Relaxed structures from a DFT study of Hf on Ge's site at the 30° Shockley partial in Ge (Fd-3m)

They can include metastable forms and reference structures, such as a clean host or a free molecule. Learned potentials proposed many of the starting structures, and made any amorphous part.

The defect in the dipole's cell (Ge575Hf), relaxed in r2SCAN:
576
Lattice="21.4749 -19.7064 0.976 20.3655 19.7064 -0.8394 0 0 16.0607" pbc="T T T"
Ge 12.514 9.423 -0.338
Ge 28.776 10.245 -0.282
Ge 17.226 6.144 -0.163
Ge 26.499 6.959 -0.177
Ge 19.526 9.418 -0.153
Ge 26.475 9.409 -0.195
Ge 14.849 10.251 -0.227
Ge 14.867 12.727 -0.219
Ge 17.282 3.686 -0.09
Ge 24.251 3.683 -0.064
Ge 24.193 6.137 -0.128
Ge 19.548 6.959 -0.132
Ge 21.846 10.233 -0.146
Ge 21.852 12.692 -0.122
Ge 17.211 13.526 -0.14
Ge 24.168 13.511 -0.147
Ge 17.264 15.989 -0.076
Ge 24.204 15.968 -0.084
Ge 21.948 2.859 -0.044
Ge 19.607 16.81 -0.039
Ge 19.754 -0.416 0.091
Ge 15.202 0.404 0.076
Ge 22.056 0.403 0.072
Ge 19.893 -2.871 0.197
Ge 12.937 -0.43 0.154
Ge 12.971 -2.901 0.286
Ge 26.879 -2.88 0.291
Ge 29.326 -6.962 0.436
Ge 10.748 -6.303 0.459
Ge 31.663 -6.113 0.543
Ge 10.741 -3.896 0.457
Ge 31.669 -3.627 0.497
Ge 8.412 -7.028 0.58
Ge 6.14 -2.897 0.697
Ge 34.031 -2.814 0.852
Ge 6.205 -0.411 0.868
Ge 3.951 0.426 0.96
Ge 41.254 -0.421 1.073
Ge 38.954 0.418 1.106
Ge 4.234 2.883 1.194
Ge 34.228 -0.348 1.256
Ge 6.603 3.683 1.278
Ge 6.649 6.15 1.367
Ge 34.564 3.774 1.483
Ge 34.586 6.211 1.539
Ge 8.998 6.934 1.582
Ge 11.349 10.26 1.646
Ge 13.714 6.136 1.748
Ge 29.94 7.055 1.715
Ge 29.936 9.482 1.718
Ge 9.6 -0.654 1.792
Ge 11.438 2.809 1.754
Ge 32.256 3.023 1.757
Ge 13.758 3.67 1.835
Ge 27.664 6.159 1.826
Ge 16.042 6.962 1.825
Ge 16.028 9.427 1.795
Ge 18.358 10.239 1.849
Ge 25.315 10.226 1.822
Ge 25.313 12.677 1.842
Ge 18.461 2.863 1.943
Ge 25.418 2.868 1.95
Ge 27.711 3.703 1.883
Ge 20.715 6.137 1.887
Ge 23.028 6.955 1.879
Ge 23.003 9.409 1.86
Ge 18.371 12.701 1.87
Ge 20.699 13.517 1.893
Ge 23.073 16.804 1.946
Ge 20.774 3.681 1.951
Ge 20.749 15.976 1.958
Ge 16.291 -0.418 2.136
Ge 23.234 -0.421 2.087
Ge 30.07 -0.4 2.075
Ge 11.75 0.382 2.134
Ge 18.591 0.409 2.096
Ge 25.522 0.411 2.064
Ge 18.762 -16.822 2.178
Ge 21.085 -15.991 2.161
Ge 21.138 -13.532 2.241
Ge 21.066 -3.693 2.217
Ge 16.424 -2.874 2.228
Ge 23.376 -2.876 2.227
Ge 16.527 -12.685 2.3
Ge 23.464 -12.713 2.26
Ge 23.48 -10.252 2.296
Ge 16.526 -10.235 2.331
Ge 18.838 -9.419 2.291
Ge 25.809 -9.439 2.347
Ge 18.812 -6.965 2.281
Ge 25.797 -6.975 2.33
Ge 14.175 -6.16 2.348
Ge 21.125 -6.149 2.273
Ge 14.13 -3.707 2.293
Ge 28.084 -3.689 2.339
Ge 32.224 0.65 2.346
Ge 28.125 -6.155 2.413
Ge 9.581 -3.011 2.431
Ge 30.404 -2.83 2.42
Ge 30.494 -10.286 2.515
Ge 11.896 -9.449 2.461
Ge 11.883 -7.013 2.482
Ge 32.845 -6.963 2.579
Ge 7.255 -6.219 2.608
Ge 7.276 -3.78 2.65
Ge 35.19 -6.161 2.765
Ge 35.234 -3.693 2.833
Ge 7.575 0.371 2.798
Ge 37.603 -2.894 2.925
Ge 2.829 -0.429 2.952
Ge 0.545 0.415 2.995
Ge 37.881 -0.433 3.128
Ge 35.623 0.408 3.184
Ge 7.801 2.819 3.269
Ge 35.701 2.888 3.43
Ge 10.178 6.076 3.626
Ge 33.431 7.018 3.566
Ge 10.173 3.58 3.686
Ge 31.1 3.896 3.728
Ge 31.093 6.303 3.711
Ge 12.513 6.933 3.729
Ge 12.517 9.416 3.682
Ge 28.78 10.261 3.749
Ge 26.501 6.973 3.837
Ge 26.476 9.424 3.823
Ge 14.854 10.236 3.793
Ge 14.877 12.705 3.807
Ge 14.954 2.855 3.888
Ge 28.873 2.891 3.887
Ge 17.276 3.682 3.929
Ge 24.25 3.687 3.95
Ge 17.219 6.144 3.855
Ge 24.197 6.142 3.889
Ge 19.544 6.957 3.886
Ge 19.524 9.418 3.863
Ge 21.846 10.235 3.87
Ge 21.856 12.694 3.892
Ge 17.216 13.515 3.883
Ge 24.177 13.512 3.868
Ge 24.221 15.972 3.927
Ge 28.902 0.419 4.05
Ge 21.949 2.863 3.972
Ge 17.272 15.976 3.954
Ge 19.609 16.805 3.983
Ge 19.786 -0.414 4.101
Ge 26.638 -0.418 4.109
Ge 15.08 0.403 4.126
Ge 22.079 0.408 4.086
Ge 22.223 -16.821 4.157
Ge 17.638 -15.979 4.211
Ge 24.562 -15.991 4.187
Ge 17.594 -3.695 4.237
Ge 19.895 -2.87 4.213
Ge 12.771 -0.453 4.234
Ge 17.673 -13.523 4.285
Ge 24.621 -13.53 4.27
Ge 19.988 -12.703 4.259
Ge 26.961 -12.719 4.34
Ge 19.994 -10.245 4.294
Ge 15.369 -9.419 4.348
Ge 22.314 -9.429 4.3
Ge 15.346 -6.97 4.342
Ge 22.292 -6.971 4.289
Ge 24.614 -6.158 4.32
Ge 17.651 -6.149 4.29
Ge 24.559 -3.7 4.257
Ge 12.973 -2.9 4.31
Ge 26.873 -2.868 4.302
Ge 13.069 -10.258 4.433
Ge 26.987 -10.25 4.368
Ge 29.336 -6.954 4.446
Ge 29.326 -9.438 4.492
Ge 10.699 -6.167 4.487
Ge 31.674 -6.1 4.543
Ge 10.683 -3.705 4.491
Ge 31.689 -3.606 4.486
Ge 8.402 -7.005 4.608
Ge 6.182 -2.931 4.705
Ge 34.084 -2.861 4.846
Ge 6.393 -0.463 4.818
Ge 4.088 0.403 4.928
Ge 32.317 0.641 4.922
Ge 41.252 -0.429 5.131
Ge 34.465 -0.423 5.17
Ge 38.981 0.416 5.18
Ge 4.254 2.872 5.199
Ge 6.616 3.674 5.274
Ge 6.658 6.145 5.372
Ge 34.596 3.78 5.465
Ge 34.596 6.216 5.542
Ge 32.304 2.99 5.618
Ge 9.003 6.934 5.591
Ge 29.949 7.034 5.749
Ge 29.941 9.467 5.744
Ge 11.347 10.267 5.658
Ge 11.405 2.791 5.785
Ge 13.703 6.123 5.77
Ge 27.662 6.163 5.84
Ge 16.034 6.953 5.847
Ge 16.026 9.42 5.818
Ge 25.312 10.224 5.844
Ge 13.74 3.651 5.856
Ge 27.701 3.709 5.881
Ge 20.717 6.139 5.904
Ge 23.03 6.955 5.896
Ge 23.001 9.409 5.878
Ge 18.358 10.233 5.868
Ge 18.376 12.694 5.891
Ge 25.305 12.673 5.868
Ge 20.703 13.516 5.909
Ge 30.284 -0.367 5.955
Ge 18.467 2.865 5.959
Ge 25.413 2.866 5.966
Ge 20.779 3.683 5.969
Ge 20.756 15.975 5.976
Ge 23.083 16.806 5.957
Ge 16.327 -0.42 6.108
Ge 23.22 -0.421 6.123
Ge 18.617 0.411 6.088
Ge 25.507 0.411 6.104
Ge 18.765 -16.818 6.196
Ge 21.087 -15.985 6.181
Ge 21.065 -3.693 6.234
Ge 16.428 -2.876 6.236
Ge 23.376 -2.875 6.242
Ge 21.138 -13.526 6.258
Ge 16.536 -12.681 6.308
Ge 23.463 -12.704 6.278
Ge 16.529 -10.233 6.344
Ge 23.483 -10.242 6.311
Ge 18.84 -9.418 6.308
Ge 18.812 -6.964 6.3
Ge 25.808 -6.963 6.342
Ge 21.124 -6.149 6.29
Ge 14.136 -3.712 6.314
Ge 28.108 -3.665 6.34
Ge 11.575 0.356 6.258
Ge 11.898 -9.458 6.445
Ge 25.814 -9.429 6.363
Ge 11.887 -7.022 6.443
Ge 14.18 -6.165 6.355
Ge 28.141 -6.138 6.421
Ge 30.443 -2.806 6.414
Ge 30.496 -10.286 6.527
Ge 32.841 -6.953 6.593
Ge 7.245 -6.223 6.644
Ge 9.547 -2.999 6.582
Ge 7.251 -3.786 6.707
Ge 35.192 -6.176 6.784
Ge 35.244 -3.714 6.857
Ge 37.601 -2.893 6.947
Ge 2.893 -0.426 6.926
Ge 7.387 0.41 6.921
Ge 0.606 0.414 6.991
Ge 37.821 -0.424 7.168
Ge 35.552 0.447 7.206
Ge 9.527 -0.647 7.255
Ge 7.764 2.843 7.302
Ge 35.683 2.909 7.443
Ge 10.168 6.082 7.645
Ge 33.44 7.018 7.575
Ge 10.154 3.588 7.708
Ge 31.154 3.729 7.688
Ge 31.143 6.182 7.7
Ge 12.506 6.938 7.745
Ge 12.513 9.422 7.696
Ge 26.475 9.409 7.842
Ge 14.851 10.241 7.814
Ge 28.778 10.24 7.769
Ge 14.873 12.713 7.836
Ge 14.967 2.853 7.901
Ge 28.878 2.9 7.878
Ge 17.281 3.688 7.943
Ge 17.225 6.147 7.872
Ge 24.195 6.137 7.909
Ge 19.547 6.96 7.902
Ge 26.501 6.958 7.857
Ge 19.524 9.419 7.882
Ge 21.844 10.235 7.888
Ge 21.849 12.693 7.913
Ge 17.215 13.518 7.899
Ge 24.165 13.512 7.888
Ge 29.066 0.455 7.958
Ge 21.952 2.859 7.993
Ge 24.258 3.682 7.971
Ge 17.272 15.979 7.976
Ge 24.201 15.97 7.951
Ge 19.614 16.808 7.999
Ge 19.757 -0.416 8.131
Ge 26.767 -0.416 8.075
Ge 15.198 0.404 8.109
Ge 22.06 0.403 8.117
Ge 22.234 -16.82 8.169
Ge 17.634 -15.982 8.228
Ge 24.573 -15.993 8.192
Ge 19.892 -2.871 8.229
Ge 12.934 -0.43 8.187
Ge 17.67 -13.524 8.3
Ge 24.627 -13.531 8.279
Ge 19.987 -12.703 8.276
Ge 26.968 -12.726 8.35
Ge 19.997 -10.244 8.309
Ge 22.317 -9.426 8.316
Ge 22.3 -6.967 8.302
Ge 24.623 -6.152 8.332
Ge 17.642 -6.148 8.306
Ge 17.589 -3.692 8.254
Ge 24.571 -3.692 8.266
Ge 12.969 -2.901 8.318
Ge 26.894 -2.869 8.308
Ge 26.99 -10.254 8.38
Ge 13.055 -10.242 8.446
Ge 15.365 -9.425 8.363
Ge 15.336 -6.975 8.36
Ge 29.327 -9.437 8.504
Ge 29.335 -6.952 8.458
Ge 10.747 -6.302 8.491
Ge 10.739 -3.895 8.489
Ge 31.681 -3.593 8.501
Ge 8.412 -7.031 8.624
Ge 31.67 -6.093 8.561
Ge 6.138 -2.894 8.732
Ge 34.076 -2.879 8.858
Ge 6.198 -0.409 8.905
Ge 3.941 0.426 8.999
Ge 41.285 -0.425 9.129
Ge 34.474 -0.452 9.188
Ge 38.999 0.415 9.186
Ge 4.231 2.884 9.227
Ge 6.601 3.684 9.309
Ge 6.648 6.151 9.398
Ge 34.593 3.757 9.504
Ge 34.597 6.198 9.552
Ge 8.997 6.937 9.611
Ge 32.302 2.943 9.686
Ge 29.979 6.976 9.733
Ge 29.956 9.428 9.748
Ge 11.345 10.27 9.674
Ge 9.597 -0.653 9.823
Ge 11.436 2.809 9.784
Ge 13.713 6.136 9.78
Ge 16.026 9.427 9.837
Ge 13.756 3.671 9.866
Ge 27.737 3.694 9.902
Ge 20.715 6.137 9.92
Ge 27.679 6.149 9.857
Ge 16.04 6.962 9.861
Ge 23.028 6.954 9.912
Ge 23.002 9.409 9.893
Ge 18.356 10.24 9.885
Ge 25.314 10.225 9.856
Ge 18.369 12.702 9.912
Ge 25.313 12.676 9.876
Ge 20.697 13.519 9.929
Ge 30.159 -0.405 10.013
Ge 32.434 0.522 9.969
Ge 18.462 2.862 9.976
Ge 25.439 2.861 9.984
Ge 20.775 3.68 9.984
Ge 20.746 15.977 10
Ge 23.07 16.805 9.983
Ge 23.278 -0.42 10.118
Ge 18.589 0.408 10.13
Ge 25.59 0.406 10.08
Ge 18.764 -16.818 10.214
Ge 21.087 -15.989 10.193
Ge 21.073 -3.69 10.246
Ge 16.289 -0.42 10.169
Ge 11.747 0.382 10.165
Ge 21.14 -13.529 10.272
Ge 16.535 -12.688 10.327
Ge 23.466 -12.711 10.291
Ge 23.483 -10.249 10.325
Ge 18.84 -9.419 10.32
Ge 18.816 -6.965 10.31
Ge 21.129 -6.147 10.301
Ge 14.129 -3.711 10.323
Ge 16.422 -2.876 10.259
Ge 23.389 -2.876 10.254
Ge 16.528 -10.238 10.358
Ge 25.812 -9.436 10.376
Ge 25.802 -6.971 10.356
Ge 14.174 -6.165 10.377
Ge 28.132 -6.155 10.438
Ge 28.099 -3.687 10.352
Ge 30.493 -10.283 10.544
Ge 11.899 -9.459 10.486
Ge 11.882 -7.02 10.51
Ge 9.58 -3.009 10.463
Ge 30.424 -2.837 10.452
Ge 32.837 -6.948 10.611
Ge 7.254 -6.217 10.644
Ge 7.275 -3.778 10.684
Ge 35.182 -6.15 10.811
Ge 7.574 0.374 10.829
Ge 35.214 -3.679 10.903
Ge 37.591 -2.888 10.962
Ge 2.825 -0.428 11.001
Ge 0.54 0.414 11.057
Ge 37.855 -0.426 11.184
Ge 35.576 0.38 11.287
Ge 7.801 2.821 11.299
Ge 35.694 2.872 11.47
Ge 33.457 7.004 11.59
Ge 10.172 3.582 11.717
Ge 10.176 6.079 11.656
Ge 12.513 9.423 11.711
Ge 31.193 3.79 11.777
Ge 31.138 6.232 11.751
Ge 12.511 6.938 11.758
Ge 14.848 10.247 11.83
Ge 28.79 10.237 11.769
Ge 14.952 2.854 11.918
Ge 28.893 2.882 11.928
Ge 17.218 6.141 11.887
Ge 24.203 6.137 11.917
Ge 19.542 6.957 11.917
Ge 26.51 6.962 11.867
Ge 19.523 9.417 11.895
Ge 26.481 9.414 11.852
Ge 21.844 10.235 11.901
Ge 14.864 12.721 11.853
Ge 21.856 12.694 11.924
Ge 17.205 13.526 11.92
Ge 24.176 13.513 11.899
Ge 21.957 2.86 12.001
Ge 17.274 3.68 11.959
Ge 24.262 3.681 11.98
Ge 17.252 15.989 11.996
Ge 24.222 15.972 11.959
Ge 19.594 16.808 12.02
Ge 26.681 -0.452 12.148
Ge 19.798 -0.416 12.126
Ge 22.098 0.405 12.108
Ge 28.968 0.382 12.093
Ge 22.217 -16.821 12.193
Ge 17.627 -15.979 12.246
Ge 24.557 -15.992 12.22
Ge 19.899 -2.872 12.241
Ge 15.076 0.401 12.156
Ge 17.674 -13.522 12.318
Ge 24.618 -13.531 12.302
Ge 19.989 -12.702 12.29
Ge 19.996 -10.243 12.324
Ge 22.316 -9.427 12.33
Ge 22.296 -6.968 12.318
Ge 17.652 -6.151 12.319
Ge 24.621 -6.16 12.35
Ge 17.595 -3.697 12.266
Ge 24.567 -3.699 12.286
Ge 12.972 -2.903 12.339
Ge 26.898 -2.901 12.336
Ge 12.768 -0.456 12.263
Ge 26.957 -12.721 12.371
Ge 26.983 -10.253 12.398
Ge 15.37 -9.426 12.378
Ge 15.345 -6.975 12.371
Hf 31.603 1.024 12.407
Ge 13.066 -10.268 12.459
Ge 29.321 -9.441 12.522
Ge 29.327 -6.96 12.477
Ge 10.7 -6.172 12.514
Ge 10.683 -3.709 12.52
Ge 31.679 -3.605 12.541
Ge 8.407 -7.021 12.632
Ge 31.656 -6.096 12.575
Ge 6.182 -2.927 12.736
Ge 6.397 -0.46 12.85
Ge 34.02 -2.734 12.86
Ge 4.095 0.405 12.963
Ge 33.976 -0.217 13.08
Ge 41.21 -0.426 13.186
Ge 38.921 0.414 13.25
Ge 4.254 2.874 13.231
Ge 6.616 3.676 13.305
Ge 6.657 6.146 13.402
Ge 34.619 3.832 13.512
Ge 34.614 6.252 13.584
Ge 9.003 6.936 13.622
Ge 11.344 10.273 13.689
Ge 11.406 2.791 13.814
Ge 13.702 6.124 13.799
Ge 29.962 6.997 13.781
Ge 16.024 9.42 13.846
Ge 29.95 9.441 13.76
Ge 32.396 2.965 13.904
Ge 13.739 3.652 13.885
Ge 27.722 3.691 13.939
Ge 20.718 6.137 13.93
Ge 27.667 6.147 13.871
Ge 16.033 6.953 13.876
Ge 23.031 6.953 13.921
Ge 23.002 9.407 13.904
Ge 18.356 10.235 13.897
Ge 25.314 10.222 13.869
Ge 18.374 12.697 13.918
Ge 25.308 12.671 13.894
Ge 20.702 13.517 13.938
Ge 18.467 2.863 13.985
Ge 25.425 2.866 13.997
Ge 20.778 3.681 13.994
Ge 20.754 15.976 14.004
Ge 23.081 16.806 13.986
Ge 16.327 -0.422 14.133
Ge 23.239 -0.423 14.143
Ge 18.618 0.408 14.11
Ge 25.534 0.411 14.14
Ge 18.748 -16.82 14.234
Ge 21.073 -15.988 14.215
Ge 21.131 -13.529 14.292
Ge 16.551 -12.662 14.343
Ge 23.457 -12.708 14.31
Ge 23.478 -10.248 14.343
Ge 18.847 -9.409 14.338
Ge 18.817 -6.958 14.33
Ge 21.129 -6.145 14.32
Ge 14.136 -3.714 14.343
Ge 21.07 -3.69 14.262
Ge 16.428 -2.877 14.264
Ge 23.382 -2.877 14.273
Ge 30.436 -0.39 14.285
Ge 11.577 0.356 14.287
Ge 16.537 -10.218 14.377
Ge 25.808 -9.437 14.394
Ge 25.8 -6.974 14.376
Ge 14.18 -6.168 14.384
Ge 28.099 -3.692 14.393
Ge 11.9 -9.466 14.474
Ge 11.887 -7.028 14.471
Ge 28.13 -6.157 14.457
Ge 30.424 -2.846 14.495
Ge 30.494 -10.284 14.558
Ge 32.83 -6.947 14.622
Ge 9.549 -3 14.611
Ge 7.247 -6.224 14.663
Ge 7.254 -3.788 14.731
Ge 35.163 -6.115 14.81
Ge 35.186 -3.629 14.873
Ge 37.557 -2.866 14.977
Ge 2.892 -0.426 14.954
Ge 0.604 0.414 15.019
Ge 7.395 0.411 14.95
Ge 37.63 -0.389 15.198
Ge 35.277 0.453 15.19
Ge 9.532 -0.648 15.285
Ge 7.766 2.844 15.332
Ge 35.652 2.897 15.495
Ge 33.435 7.029 15.618
Ge 10.156 3.589 15.738
Ge 10.169 6.083 15.675
Ge 31.133 3.804 15.812
Ge 31.123 6.235 15.784
Ge 12.507 6.939 15.774
Ge 14.967 2.853 15.929
Ge 28.881 2.878 15.946
Ge 28.993 0.416 16.074
Ge 22.232 -16.821 16.198
Ge 24.57 -15.994 16.222
Ge 26.71 -0.428 16.15
Ge 17.61 -15.989 16.267
Ge 17.66 -13.529 16.336
Ge 24.625 -13.533 16.309
Ge 19.979 -12.708 16.309
Ge 19.993 -10.248 16.341
Ge 22.312 -9.43 16.348
Ge 22.295 -6.971 16.335
Ge 17.643 -6.145 16.337
Ge 17.589 -3.69 16.283
Ge 24.56 -3.7 16.304
Ge 26.965 -12.73 16.381
Ge 26.986 -10.258 16.412
Ge 15.366 -9.42 16.397
Ge 15.337 -6.971 16.391
Ge 24.616 -6.159 16.366
Ge 13.054 -10.234 16.483
Ge 29.323 -9.444 16.538
